Relaxed structures from a DFT study of a regular O atom near the interface of amorphous SiO2 on amorphous InGaZnO4 (model 2)

They can include metastable forms and reference structures, such as a clean host or a free molecule. Learned potentials proposed many of the starting structures, and made any amorphous part.

A reaction's end (Ga20HIn20O150Si35Zn20, charge +1), relaxed in r2SCAN:
246
Lattice="11 0 0 0 11 0 0 0 26.7144" pbc="T T T"
O 4.769 3.213 0.014
In 0.011 9.061 0.037
In 8.458 5.849 0.117
O 3.531 9.076 0.119
Zn 9.054 1.199 0.245
O 7.019 1.511 0.203
Zn 10.775 3.545 0.613
O 7.258 4.017 0.586
O 6.725 6.95 0.727
O 6.816 9.521 0.903
Zn 5.916 0.206 0.955
O 9.768 10.572 0.989
Ga 2.57 10.529 1.083
Zn 2.698 7.58 1.223
O 9.748 7.825 1.263
Zn 2.398 2.557 1.734
O 3.991 6.258 1.688
O 4.257 0.058 1.782
O 9.602 2.441 1.815
O 1.472 9.188 1.809
O 1.076 4.089 2.018
O 1.657 0.854 2.148
O 9.137 5.362 2.107
Zn 10.75 6.611 2.345
In 8.516 9.268 2.251
Zn 10.606 0.74 2.446
In 7.951 3.479 2.599
In 5.767 6.677 2.576
O 3.535 3.318 3.033
O 1.528 6.852 2.953
In 2.872 5.257 3.173
O 6.667 2.049 3.395
O 7.513 7.679 3.438
Ga 4.628 10.283 3.45
O 9.001 10.843 3.55
Ga 1.682 8.611 3.625
O 6.813 5.11 3.654
O 3.593 8.773 3.691
In 0.105 3.608 3.786
Ga 8.547 6.033 3.839
O 6.43 10.231 3.757
Zn 4.882 2.418 4.028
Zn 1.99 0.823 4.211
O 0.245 1.647 4.276
Ga 7.433 0.707 4.436
O 9.211 4.111 4.415
O 4.5 6.276 4.405
O 10.111 6.813 4.422
O 3.923 0.643 4.479
O 0.99 10.024 4.627
O 1.591 4.652 5.088
Zn 6.956 8.727 5.095
Zn 10.149 0.12 5.155
Ga 5.792 5.189 5.335
Ga 3.79 7.746 5.419
O 4.639 3.671 5.625
O 1.866 7.791 5.558
O 8.699 1.387 5.668
O 5.075 9.06 5.951
Ga 2.834 3.613 6.088
In 0.285 6.358 6.103
O 6.749 6.819 6.123
O 8.37 9.6 6.112
O 6.227 0.997 6.255
O 2.493 1.79 6.307
In 9.101 3.312 6.43
O 7.087 4.289 6.418
In 4.343 0.128 6.515
Ga 1.176 9.467 6.461
O 0.042 10.941 6.94
O 4.103 6.681 6.989
O 9.606 5.37 7.087
Zn 7.919 0.449 7.296
Zn 6.199 2.734 7.255
O 10.998 2.996 7.328
Ga 7.82 5.867 7.298
O 2.751 9.916 7.293
Ga 0.982 1.44 7.364
Zn 5.643 7.824 7.457
O 10.957 8.327 7.489
Ga 9.165 8.9 7.567
O 2.794 4.129 7.884
O 8.085 2.351 8.131
O 1.209 6.172 8.155
Ga 3.101 6.014 8.321
Zn 0.766 4.287 8.489
O 8.371 7.474 8.46
O 4.502 0.622 8.634
O 8.485 10.189 8.779
Zn 3.425 2.515 8.906
O 5.42 3.055 9.011
O 7.215 5.349 9.017
O 1.746 1.456 9.055
O 5.507 8.736 9.067
In 3.626 9.74 9.186
Ga 0.76 7.786 9.254
O 2.697 7.771 9.594
Ga 8.65 2.74 9.814
O 4.227 5.718 9.779
Ga 8.803 6.117 9.804
Ga 5.733 4.65 9.859
Zn 9.991 10.595 9.989
O 10.013 1.538 10.091
O 0.586 9.495 10.101
In 7.233 8.912 10.178
O 9.387 4.391 10.317
O 10.563 6.873 10.398
In 5.282 1.315 10.518
Ga 0.743 2.036 10.462
O 1.194 3.893 10.459
O 3.725 2.674 10.964
O 7.401 2.096 11.088
Ga 3.8 7.061 11.089
O 3.571 10.651 11.094
O 8.067 7.112 11.208
O 6.222 10.53 11.285
Zn 10.907 5.033 11.405
O 8.898 9.706 11.492
Ga 2.794 4.02 11.7
O 6.051 4.709 11.672
O 5.432 7.756 11.798
In 1.652 10.107 11.82
O 0.803 1.016 11.963
In 7.82 0.387 12.289
O 3.113 5.752 12.256
In 9.777 7.881 12.323
O 2.85 8.374 12.344
In 4.677 9.579 12.577
Zn 6.808 3.286 12.688
In 6.825 6.318 12.712
O 0.048 6.098 13.006
O 1.739 3.584 13.107
Zn 1.804 7.011 13.198
O 6.055 1.679 13.335
O 0.284 8.985 13.347
O 7.956 4.5 13.739
H 4.42 5.941 13.766
In 1.014 1.764 13.883
O 8.293 7.369 13.879
O 10.242 3.109 14.037
O 1.974 10.819 13.989
O 8.384 0.235 14.165
O 5.235 6.211 14.246
O 5.099 10.479 14.309
Si 5.31 1.03 14.639
In 0.755 4.717 14.59
Si 0.841 9.861 14.624
Si 8.979 3.795 14.778
O 3.882 1.819 14.897
O 1.835 6.429 15.198
O 10.758 10.953 15.187
Si 8.04 7.834 15.416
O 3.783 8.097 15.42
Si 9.154 10.678 15.422
O 6.444 8.141 15.511
O 1.576 2.981 15.591
Si 5.127 7.232 15.574
O 8.998 9.091 15.682
O 8.148 2.864 15.772
O 9.857 4.872 15.804
O 1.31 8.926 15.838
O 6.147 1.224 16.035
Si 3.12 2.691 16.026
Si 2.334 7.705 16.082
O 3.958 4.069 16.217
O 8.319 6.741 16.572
O 8.64 0.443 16.733
Si 7.565 1.649 16.675
O 5.069 6.337 16.892
Si 9.318 5.641 17.195
O 2.966 1.888 17.407
Si 4.687 4.858 17.424
O 2.543 7.523 17.653
O 6.047 4.187 17.892
O 8.592 4.575 18.129
O 10.48 6.32 18.086
O 7.494 2.142 18.208
O 0.653 0.804 18.345
Si 1.956 1.775 18.654
Si 7.358 3.678 18.668
O 3.686 4.894 18.669
O 1.389 3.202 19.171
Si 2.558 7.94 19.225
O 9.87 9.775 19.259
O 2.979 9.474 19.47
Si 10.822 0.08 19.552
Si 10.818 6.586 19.684
O 2.907 1.107 19.781
O 1.091 7.565 19.765
O 3.614 7.07 20.06
Si 3.785 5.477 20.181
O 9.88 1.159 20.331
O 7.299 3.803 20.259
O 0.093 5.145 20.388
O 9.653 7.436 20.434
Si 2.571 10.688 20.474
Si 1.23 3.988 20.587
Si 9.275 9.009 20.61
O 0.972 10.611 20.606
O 5.218 5.262 20.823
O 2.607 4.743 20.997
O 7.686 9.081 20.967
Si 6.436 4.444 21.468
O 0.955 2.865 21.722
Si 9.381 0.618 21.788
O 9.826 10.007 21.823
O 7.761 0.571 21.895
O 3.228 10.685 21.92
Si 7.225 10.047 22.222
O 5.806 3.231 22.316
O 7.308 5.466 22.326
O 5.634 9.915 22.306
O 10.045 1.536 22.932
Si 4.391 10.648 23.021
Si 0.471 2.285 23.152
O 9.631 5.03 23.404
O 8.797 7.436 23.359
O 4.908 1.086 23.541
Si 8.265 5.907 23.55
Si 5.301 2.635 23.703
O 7.841 9.769 23.704
O 1.395 1.247 24.018
O 3.942 3.376 24.241
O 0.493 3.511 24.188
O 0.962 6.029 24.288
O 3.807 9.856 24.289
Si 8.874 8.703 24.37
Si 10.796 4.918 24.493
O 6.467 2.887 24.811
O 3.264 7.309 24.837
O 10.321 9.199 24.814
O 7.595 5.673 24.971
Si 4.006 8.664 25.349
Si 2.066 6.38 25.416
O 5.602 8.4 25.434
Si 1.214 1.288 25.646
Si 3.465 3.541 25.77
O 8.177 8.236 25.787
O 10.264 4.924 26.048
O 2.729 4.962 25.973
O 10.8 1.867 26.186
O 2.394 2.361 26.28
O 1.534 10.825 26.255
Si 6.386 2.97 26.431
Si 6.752 8.298 26.536
O 1.314 7.18 26.604

A reaction's end (Ga20HIn20O150Si35Zn20, charge +1), relaxed in r2SCAN:
246
Lattice="11 0 0 0 11 0 0 0 26.7144" pbc="T T T"
O 4.77 3.215 0.01
In 0.009 9.06 0.04
In 8.46 5.848 0.119
O 3.532 9.073 0.126
Zn 9.055 1.198 0.242
O 7.019 1.511 0.2
Zn 10.775 3.542 0.609
O 7.259 4.016 0.588
O 6.73 6.95 0.736
O 6.809 9.519 0.907
Zn 5.912 0.206 0.951
O 9.764 10.571 0.993
Ga 2.568 10.528 1.082
Zn 2.694 7.578 1.223
O 9.745 7.823 1.267
Zn 2.398 2.555 1.727
O 3.986 6.256 1.691
O 4.254 0.059 1.781
O 9.603 2.441 1.819
O 1.467 9.189 1.808
O 1.075 4.089 2.016
O 1.652 0.854 2.148
O 9.134 5.359 2.111
Zn 10.743 6.608 2.349
In 8.51 9.263 2.251
Zn 10.6 0.736 2.447
In 7.945 3.474 2.598
In 5.761 6.675 2.577
O 3.529 3.316 3.032
O 1.521 6.851 2.957
In 2.863 5.254 3.172
O 6.659 2.045 3.395
O 7.506 7.676 3.444
Ga 4.617 10.279 3.446
Ga 1.671 8.61 3.623
O 8.989 10.835 3.556
O 6.804 5.107 3.654
O 3.579 8.771 3.695
In 0.093 3.602 3.775
Ga 8.539 6.028 3.84
O 6.417 10.225 3.762
Zn 4.874 2.416 4.026
Zn 1.978 0.817 4.206
O 0.237 1.643 4.28
Ga 7.421 0.702 4.438
O 9.202 4.103 4.413
O 4.489 6.272 4.41
O 10.102 6.812 4.423
O 3.909 0.641 4.473
O 0.977 10.018 4.628
O 1.576 4.645 5.089
Zn 6.947 8.724 5.098
Zn 10.14 0.118 5.155
Ga 5.785 5.185 5.334
Ga 3.774 7.738 5.423
O 4.628 3.667 5.63
O 1.849 7.785 5.57
O 8.688 1.378 5.67
O 5.059 9.052 5.949
Ga 2.82 3.61 6.09
In 0.271 6.349 6.103
O 6.739 6.811 6.126
O 8.347 9.595 6.138
O 6.216 0.991 6.245
O 2.482 1.788 6.319
In 9.091 3.3 6.428
O 7.083 4.284 6.41
In 4.333 0.119 6.502
Ga 1.156 9.459 6.465
O 0.027 10.936 6.94
O 4.084 6.675 7
O 9.598 5.354 7.072
Zn 6.185 2.733 7.231
Zn 7.903 0.431 7.301
Ga 7.816 5.859 7.3
O 2.732 9.924 7.29
Ga 0.968 1.43 7.371
O 10.975 2.98 7.356
Zn 5.635 7.816 7.45
O 10.937 8.326 7.505
Ga 9.137 8.892 7.597
O 2.764 4.125 7.888
O 8.065 2.333 8.129
O 1.177 6.163 8.175
Ga 3.069 6.007 8.32
Zn 0.734 4.282 8.506
O 8.364 7.445 8.466
O 4.496 0.627 8.618
O 8.44 10.167 8.81
Zn 3.411 2.496 8.883
O 5.396 3.076 8.977
O 7.195 5.335 9.015
O 5.484 8.741 9.047
O 1.732 1.447 9.064
In 3.615 9.749 9.172
Ga 0.722 7.783 9.265
O 2.667 7.778 9.585
Ga 8.643 2.728 9.806
O 4.166 5.705 9.809
Ga 8.768 6.105 9.828
Ga 5.708 4.656 9.859
Zn 9.92 10.581 10.038
O 10.001 1.525 10.096
O 0.523 9.481 10.132
In 7.166 8.881 10.237
O 9.411 4.378 10.278
O 10.538 6.868 10.426
In 5.343 1.337 10.451
Ga 0.724 2.02 10.468
O 1.213 3.885 10.506
O 3.752 2.626 10.944
Ga 3.814 7.124 11.047
O 7.39 2.096 11.074
O 3.534 10.612 11.085
O 8.033 7.081 11.236
O 6.185 10.556 11.284
Zn 10.887 5.031 11.418
O 8.839 9.692 11.544
Ga 2.804 3.92 11.706
O 6.043 4.71 11.657
O 5.438 7.825 11.717
In 1.629 10.102 11.806
O 0.805 1.027 11.983
In 7.751 0.389 12.342
O 3.246 5.696 12.312
In 9.751 7.873 12.34
O 2.839 8.317 12.318
In 4.638 9.592 12.596
Zn 6.832 3.314 12.682
In 6.776 6.322 12.775
H 3.928 5.703 13.041
O 0.104 6.071 13.016
O 1.841 3.564 13.172
Zn 1.725 7.134 13.3
O 6.1 1.71 13.367
O 0.321 8.943 13.384
O 8.026 4.512 13.683
In 1.024 1.748 13.911
O 8.328 7.373 13.884
O 2.04 10.778 13.94
O 8.61 0.477 14.105
O 10.305 3.151 14.063
O 5.242 6.235 14.155
O 5.214 10.483 14.285
In 0.815 4.708 14.633
Si 0.915 9.852 14.636
Si 5.363 1.035 14.662
Si 9.018 3.838 14.768
O 3.916 1.77 14.934
O 1.847 6.452 15.221
O 10.869 10.981 15.195
Si 8.057 7.904 15.4
O 3.836 8.098 15.408
Si 9.24 10.783 15.376
Si 5.18 7.176 15.459
O 6.468 8.166 15.519
O 1.599 2.939 15.62
O 8.987 9.206 15.559
O 8.153 2.936 15.763
O 9.876 4.921 15.801
O 1.383 8.938 15.859
O 6.219 1.218 16.045
Si 3.149 2.659 16.052
Si 2.416 7.714 16.102
O 3.97 4.039 16.222
O 8.427 6.874 16.586
O 8.739 0.527 16.702
Si 7.628 1.701 16.671
O 5.11 6.314 16.821
Si 9.348 5.705 17.19
O 2.997 1.86 17.434
Si 4.702 4.872 17.4
O 2.604 7.537 17.674
O 6.025 4.165 17.93
O 8.561 4.667 18.106
O 10.533 6.317 18.099
O 7.568 2.187 18.204
O 0.675 0.796 18.355
O 3.683 4.949 18.636
Si 1.974 1.77 18.671
Si 7.377 3.719 18.667
O 1.402 3.202 19.169
Si 2.597 7.951 19.244
O 9.879 9.774 19.263
O 3.013 9.486 19.492
Si 10.837 0.074 19.557
Si 10.856 6.594 19.694
O 2.911 1.118 19.818
O 1.123 7.581 19.772
O 3.636 7.08 20.099
Si 3.808 5.483 20.163
O 9.897 1.157 20.333
O 7.352 3.821 20.264
O 0.132 5.156 20.405
O 9.682 7.437 20.442
Si 2.582 10.69 20.495
Si 1.26 3.989 20.587
Si 9.29 9.006 20.615
O 0.982 10.598 20.614
O 5.248 5.25 20.783
O 2.647 4.726 20.986
O 7.699 9.074 20.972
Si 6.46 4.451 21.458
O 0.974 2.87 21.725
Si 9.391 0.618 21.788
O 9.834 10.007 21.829
O 7.77 0.569 21.892
O 3.227 10.685 21.947
Si 7.234 10.047 22.22
O 5.826 3.24 22.31
O 7.303 5.485 22.331
O 5.641 9.918 22.305
O 10.053 1.54 22.93
Si 4.405 10.653 23.029
Si 0.479 2.289 23.149
O 9.625 5.026 23.409
O 8.809 7.439 23.369
O 4.928 1.094 23.537
Si 8.265 5.913 23.554
Si 5.315 2.644 23.695
O 7.842 9.771 23.706
O 1.4 1.25 24.018
O 3.952 3.379 24.234
O 0.495 3.512 24.19
O 0.956 6.033 24.287
O 3.831 9.872 24.309
Si 8.877 8.709 24.374
Si 10.793 4.917 24.492
O 6.476 2.897 24.809
O 3.254 7.322 24.832
O 10.321 9.21 24.82
O 7.594 5.683 24.976
Si 2.063 6.384 25.411
O 5.601 8.382 25.441
Si 4.008 8.665 25.353
Si 1.217 1.289 25.644
Si 3.469 3.545 25.762
O 8.179 8.244 25.793
O 10.265 4.923 26.05
O 2.734 4.966 25.963
O 10.802 1.865 26.188
O 2.396 2.366 26.278
O 1.537 10.827 26.255
Si 6.388 2.972 26.428
Si 6.753 8.295 26.54
O 1.312 7.177 26.605

A reaction's end (Ga20HIn20O150Si35Zn20, charge +1), relaxed in HSE06:
246
Lattice="11 0 0 0 11 0 0 0 26.7144" pbc="T T T"
O 4.76 3.192 -0.002
In 8.397 5.737 0.067
In 0.025 9.075 0.051
O 3.553 9.093 0.092
Zn 9.046 1.19 0.213
O 6.99 1.458 0.176
Zn 10.764 3.54 0.616
O 7.244 3.953 0.574
O 6.745 6.905 0.719
Zn 5.907 0.123 0.909
O 6.85 9.469 0.907
O 9.78 10.589 0.981
Ga 2.584 10.547 1.076
Zn 2.728 7.6 1.208
O 9.817 7.892 1.329
Zn 2.389 2.595 1.737
O 4.026 6.296 1.713
O 4.27 0.036 1.786
O 9.564 2.431 1.77
O 1.514 9.199 1.804
O 1.045 4.098 2.032
O 1.675 0.876 2.134
O 9.116 5.372 2.063
Zn 10.778 6.591 2.321
In 8.554 9.28 2.256
Zn 10.604 0.776 2.425
In 7.968 3.477 2.608
In 5.801 6.688 2.583
O 3.53 3.359 3.034
O 1.556 6.861 2.951
In 2.913 5.298 3.19
O 6.676 2.082 3.421
O 7.527 7.692 3.437
Ga 4.631 10.301 3.467
O 8.998 10.856 3.547
Ga 1.7 8.617 3.619
O 6.834 5.127 3.656
O 3.599 8.795 3.72
In 0.149 3.636 3.832
Ga 8.566 6.042 3.803
O 6.427 10.251 3.777
Zn 4.877 2.444 4.031
Zn 1.989 0.813 4.187
O 0.254 1.664 4.251
Ga 7.441 0.722 4.427
O 9.232 4.1 4.387
O 4.522 6.302 4.416
O 10.137 6.777 4.4
O 3.923 0.66 4.489
O 1.001 10.025 4.618
Zn 10.156 0.147 5.145
O 1.609 4.675 5.101
Zn 6.962 8.742 5.102
Ga 5.816 5.21 5.335
Ga 3.796 7.767 5.43
O 4.647 3.711 5.621
O 1.864 7.805 5.565
O 8.694 1.4 5.668
O 5.081 9.077 5.967
Ga 2.854 3.643 6.1
In 0.287 6.382 6.103
O 6.746 6.823 6.138
O 8.376 9.608 6.125
O 6.22 1.014 6.281
O 2.508 1.828 6.316
In 9.1 3.323 6.419
O 7.105 4.299 6.417
In 4.349 0.143 6.522
Ga 1.189 9.485 6.458
O 0.068 10.966 6.916
O 9.611 5.38 7.045
O 4.083 6.719 7.004
Zn 7.919 0.457 7.293
Ga 0.989 1.468 7.348
Zn 6.221 2.752 7.271
O 10.998 3.016 7.304
Ga 7.835 5.877 7.296
O 2.762 9.938 7.298
Zn 5.637 7.833 7.469
O 10.964 8.355 7.496
Ga 9.169 8.907 7.575
O 2.797 4.161 7.891
O 8.099 2.366 8.139
O 1.195 6.19 8.164
Ga 3.087 6.046 8.331
O 8.39 7.469 8.447
Zn 0.774 4.294 8.482
O 4.495 0.636 8.647
O 8.481 10.187 8.786
Zn 3.418 2.536 8.912
O 1.73 1.495 9.043
O 5.425 3.077 9.022
O 7.196 5.382 9.011
O 5.511 8.755 9.081
In 3.634 9.75 9.186
Ga 0.738 7.8 9.266
O 2.678 7.792 9.603
Ga 8.638 2.747 9.831
O 4.225 5.751 9.779
Ga 8.77 6.142 9.819
Ga 5.724 4.679 9.862
Zn 9.958 10.614 10.027
O 10.005 1.557 10.106
O 0.543 9.495 10.128
In 7.223 8.962 10.185
O 9.347 4.412 10.325
O 10.534 6.891 10.412
In 5.286 1.343 10.499
Ga 0.734 2.041 10.461
O 1.173 3.897 10.466
O 3.735 2.696 10.968
O 7.391 2.091 11.105
Ga 3.769 7.073 11.099
O 3.531 10.634 11.087
O 8.033 7.155 11.208
O 6.182 10.559 11.29
Zn 10.877 5.046 11.402
O 8.848 9.732 11.513
Ga 2.77 4.019 11.702
O 6.068 4.733 11.672
O 5.386 7.771 11.826
In 1.625 10.105 11.821
O 0.817 1.025 11.957
O 3.086 5.751 12.24
In 7.755 0.392 12.34
In 9.745 7.898 12.329
O 2.814 8.381 12.355
In 4.633 9.594 12.57
Zn 6.805 3.305 12.7
In 6.789 6.354 12.705
O 0.024 6.096 13.014
O 1.729 3.585 13.113
Zn 1.781 7 13.196
O 0.245 8.998 13.341
O 6.071 1.688 13.372
O 7.954 4.472 13.779
H 4.418 5.931 13.8
In 1.009 1.769 13.875
O 8.262 7.362 13.879
O 10.242 3.091 14.045
O 1.924 10.83 13.997
O 8.348 0.142 14.189
O 5.234 6.202 14.265
O 5.077 10.488 14.291
In 0.738 4.709 14.588
Si 0.805 9.857 14.627
Si 5.304 1.027 14.653
Si 8.979 3.758 14.798
O 3.884 1.824 14.906
O 1.825 6.413 15.188
O 10.719 10.918 15.22
Si 8.026 7.797 15.428
O 3.778 8.077 15.424
O 6.437 8.122 15.539
Si 9.125 10.622 15.452
O 1.572 2.975 15.581
Si 5.12 7.219 15.594
O 8.995 9.034 15.716
O 8.175 2.798 15.785
O 9.86 4.832 15.822
O 1.304 8.906 15.812
Si 3.108 2.687 16.03
O 6.133 1.2 16.051
Si 2.322 7.688 16.068
O 3.932 4.068 16.231
O 8.302 6.685 16.562
Si 7.555 1.606 16.69
O 8.598 0.379 16.76
O 5.051 6.326 16.908
Si 9.311 5.606 17.2
O 2.955 1.881 17.405
Si 4.69 4.84 17.426
O 2.521 7.5 17.636
O 6.065 4.164 17.831
O 8.596 4.537 18.136
O 10.459 6.302 18.09
O 7.481 2.112 18.217
O 0.658 0.802 18.357
Si 1.963 1.765 18.662
Si 7.346 3.654 18.65
O 3.731 4.859 18.7
O 1.409 3.192 19.185
Si 2.549 7.925 19.201
O 9.883 9.771 19.261
O 2.969 9.459 19.431
Si 10.833 0.072 19.559
Si 10.816 6.573 19.679
O 1.09 7.546 19.749
O 2.92 1.085 19.775
O 3.61 7.066 20.035
O 7.248 3.799 20.232
Si 3.791 5.48 20.195
O 9.893 1.147 20.337
O 0.097 5.135 20.381
O 9.665 7.433 20.433
Si 2.582 10.662 20.453
Si 1.238 3.987 20.59
Si 9.293 9.004 20.607
O 0.986 10.598 20.603
O 5.209 5.297 20.873
O 2.604 4.755 21.001
O 7.707 9.076 20.964
Si 6.436 4.457 21.46
O 0.962 2.872 21.728
Si 9.4 0.606 21.793
O 9.843 9.998 21.82
O 7.785 0.556 21.911
O 3.253 10.624 21.89
Si 7.257 10.032 22.227
O 5.823 3.249 22.32
O 7.355 5.468 22.274
O 5.668 9.904 22.3
O 10.062 1.53 22.93
Si 4.413 10.63 22.99
Si 0.48 2.287 23.153
O 9.649 5.023 23.397
O 8.825 7.42 23.359
O 4.895 1.087 23.479
Si 8.283 5.895 23.519
Si 5.297 2.624 23.683
O 7.865 9.742 23.708
O 1.404 1.253 24.015
O 3.945 3.364 24.226
O 0.499 3.51 24.188
O 0.973 6.024 24.293
O 3.855 9.849 24.274
Si 8.896 8.677 24.377
Si 10.805 4.916 24.491
O 6.455 2.843 24.802
O 3.278 7.315 24.818
O 10.331 9.181 24.834
O 7.575 5.641 24.916
Si 4.032 8.659 25.334
Si 2.086 6.386 25.406
O 5.623 8.374 25.446
Si 1.22 1.3 25.641
Si 3.469 3.541 25.751
O 8.201 8.185 25.785
O 10.253 4.92 26.036
O 2.763 4.973 25.955
O 10.805 1.87 26.173
O 2.386 2.384 26.27
O 1.55 10.844 26.253
Si 6.366 2.915 26.419
Si 6.782 8.254 26.535
O 1.345 7.183 26.596

A reaction's end (Ga20HIn20O150Si35Zn20, charge +1), relaxed in HSE06:
246
Lattice="11 0 0 0 11 0 0 0 26.7144" pbc="T T T"
In 8.398 5.734 0.071
In 0.021 9.073 0.055
O 3.553 9.089 0.1
Zn 9.044 1.189 0.209
O 6.986 1.459 0.172
Zn 10.764 3.537 0.613
O 7.243 3.952 0.578
O 6.751 6.905 0.728
Zn 5.902 0.125 0.904
O 6.84 9.467 0.913
O 9.773 10.588 0.985
Ga 2.581 10.545 1.074
Zn 2.724 7.597 1.208
O 9.814 7.892 1.334
Zn 2.389 2.593 1.729
O 4.021 6.294 1.718
O 4.266 0.037 1.786
O 9.563 2.43 1.772
O 1.508 9.199 1.804
O 1.044 4.097 2.03
O 1.669 0.875 2.133
O 9.113 5.369 2.067
Zn 10.772 6.588 2.323
In 8.546 9.276 2.257
Zn 10.596 0.773 2.425
In 7.963 3.471 2.607
In 5.796 6.687 2.584
O 3.523 3.355 3.035
O 1.549 6.858 2.956
In 2.905 5.293 3.189
O 6.668 2.078 3.424
O 7.519 7.689 3.444
Ga 4.62 10.296 3.465
Ga 1.688 8.615 3.618
O 8.986 10.849 3.554
O 6.826 5.124 3.655
O 3.585 8.792 3.725
In 0.14 3.63 3.823
Ga 8.559 6.037 3.804
O 6.414 10.246 3.784
Zn 4.868 2.441 4.029
Zn 1.977 0.803 4.178
O 0.249 1.661 4.257
Ga 7.427 0.717 4.433
O 9.225 4.09 4.384
O 4.511 6.296 4.422
O 10.128 6.774 4.402
O 3.907 0.658 4.485
O 0.988 10.017 4.621
Zn 10.148 0.144 5.147
O 1.595 4.666 5.107
Zn 6.953 8.739 5.105
Ga 5.811 5.205 5.335
Ga 3.78 7.759 5.434
O 4.639 3.706 5.628
O 1.848 7.798 5.579
O 8.684 1.389 5.673
O 5.064 9.07 5.966
Ga 2.843 3.64 6.107
In 0.274 6.372 6.104
O 6.736 6.814 6.142
O 8.354 9.602 6.153
O 6.21 1.006 6.27
O 2.505 1.826 6.342
In 9.094 3.309 6.417
O 7.105 4.293 6.407
In 4.338 0.136 6.511
Ga 1.171 9.477 6.464
O 0.055 10.96 6.918
O 9.607 5.36 7.029
O 4.063 6.712 7.016
Zn 6.208 2.752 7.244
Zn 7.904 0.437 7.299
O 10.977 2.997 7.338
Ga 7.835 5.868 7.296
O 2.744 9.946 7.298
Ga 0.979 1.456 7.36
Zn 5.63 7.824 7.46
O 10.947 8.356 7.516
Ga 9.143 8.898 7.606
O 2.771 4.157 7.901
O 8.08 2.347 8.137
O 1.163 6.179 8.187
Ga 3.056 6.042 8.335
O 8.394 7.433 8.447
Zn 0.749 4.287 8.5
O 4.492 0.643 8.635
O 8.435 10.161 8.82
Zn 3.405 2.512 8.891
O 5.402 3.101 8.986
O 7.18 5.367 9.007
O 1.715 1.482 9.061
O 5.49 8.762 9.057
In 3.625 9.76 9.175
Ga 0.702 7.797 9.28
O 2.648 7.798 9.597
Ga 8.635 2.74 9.82
O 4.169 5.743 9.81
Ga 8.74 6.129 9.84
Ga 5.702 4.688 9.86
O 9.991 1.542 10.118
Zn 9.891 10.598 10.069
O 0.481 9.479 10.166
O 9.376 4.401 10.286
In 7.147 8.93 10.253
In 5.36 1.376 10.432
O 10.512 6.886 10.448
Ga 0.715 2.023 10.475
O 1.196 3.885 10.522
O 3.767 2.646 10.947
O 7.384 2.099 11.09
Ga 3.787 7.138 11.063
O 3.491 10.585 11.083
O 8 7.125 11.23
O 6.15 10.592 11.289
Zn 10.861 5.041 11.419
O 8.793 9.717 11.563
Ga 2.785 3.909 11.715
O 6.067 4.735 11.652
O 5.402 7.848 11.734
In 1.604 10.096 11.813
O 0.815 1.031 11.985
O 3.238 5.685 12.303
In 9.718 7.896 12.34
O 2.81 8.314 12.334
In 7.701 0.401 12.38
In 4.603 9.61 12.589
Zn 6.825 3.337 12.701
In 6.747 6.355 12.767
H 3.909 5.692 13.034
O 0.087 6.058 13.029
O 1.838 3.554 13.185
Zn 1.688 7.137 13.312
O 6.105 1.725 13.398
O 0.29 8.941 13.387
O 8.028 4.489 13.723
In 1.019 1.744 13.913
O 8.305 7.374 13.878
O 1.994 10.781 13.949
O 8.562 0.385 14.134
O 10.307 3.127 14.071
O 5.244 6.228 14.161
O 5.195 10.493 14.267
In 0.806 4.696 14.633
Si 0.883 9.842 14.643
Si 5.355 1.033 14.673
Si 9.022 3.803 14.788
O 3.912 1.768 14.944
O 1.837 6.437 15.22
O 10.833 10.949 15.22
Si 8.046 7.868 15.409
O 3.832 8.077 15.412
Si 9.213 10.727 15.408
Si 5.176 7.16 15.467
O 6.463 8.148 15.535
O 1.596 2.929 15.618
O 8.992 9.148 15.603
O 8.179 2.877 15.776
O 9.885 4.879 15.82
O 1.381 8.919 15.844
O 6.206 1.198 16.057
Si 3.139 2.65 16.059
Si 2.41 7.696 16.094
O 3.954 4.03 16.235
O 8.406 6.81 16.569
O 8.702 0.467 16.73
Si 7.618 1.661 16.684
O 5.104 6.298 16.824
Si 9.342 5.668 17.194
O 2.99 1.85 17.437
Si 4.704 4.856 17.402
O 2.595 7.516 17.663
O 6.034 4.145 17.901
O 8.566 4.627 18.112
O 10.511 6.303 18.102
O 7.552 2.157 18.211
O 0.681 0.792 18.367
Si 1.98 1.758 18.681
Si 7.369 3.692 18.658
O 3.708 4.934 18.652
O 1.42 3.19 19.182
Si 2.593 7.938 19.227
O 9.891 9.768 19.265
O 3.007 9.473 19.461
Si 10.848 0.064 19.564
Si 10.856 6.584 19.689
O 2.922 1.098 19.817
O 1.122 7.567 19.754
O 3.632 7.078 20.089
O 7.325 3.805 20.249
Si 3.814 5.485 20.17
O 9.91 1.144 20.338
O 0.141 5.149 20.396
O 9.695 7.433 20.444
Si 2.592 10.666 20.479
Si 1.27 3.988 20.59
Si 9.307 9 20.613
O 0.996 10.583 20.612
O 5.249 5.27 20.802
O 2.652 4.731 20.989
O 7.72 9.068 20.97
Si 6.463 4.458 21.447
O 0.981 2.877 21.73
Si 9.409 0.607 21.791
O 9.85 9.999 21.827
O 7.793 0.555 21.906
O 3.249 10.63 21.923
Si 7.264 10.032 22.224
O 5.835 3.259 22.313
O 7.34 5.489 22.285
O 5.674 9.909 22.297
O 10.069 1.535 22.927
Si 4.427 10.637 23.001
Si 0.487 2.292 23.149
O 9.638 5.021 23.403
O 8.831 7.424 23.37
O 4.917 1.095 23.482
Si 8.277 5.904 23.526
Si 5.309 2.636 23.676
O 7.864 9.746 23.71
O 1.408 1.258 24.015
O 3.952 3.368 24.22
O 0.498 3.513 24.188
O 0.964 6.028 24.293
O 3.88 9.864 24.294
Si 8.897 8.685 24.382
Si 10.8 4.917 24.491
O 6.463 2.858 24.801
O 3.266 7.327 24.814
O 10.33 9.192 24.84
O 7.571 5.654 24.924
Si 4.033 8.659 25.34
Si 2.08 6.389 25.402
O 5.62 8.356 25.454
Si 1.221 1.302 25.639
Si 3.471 3.545 25.743
O 8.201 8.196 25.792
O 2.765 4.978 25.946
O 10.252 4.919 26.038
O 10.806 1.868 26.174
O 2.387 2.389 26.268
O 1.551 10.846 26.252
Si 6.366 2.918 26.416
Si 6.781 8.251 26.541
O 1.341 7.18 26.599
O 4.76 3.195 26.709
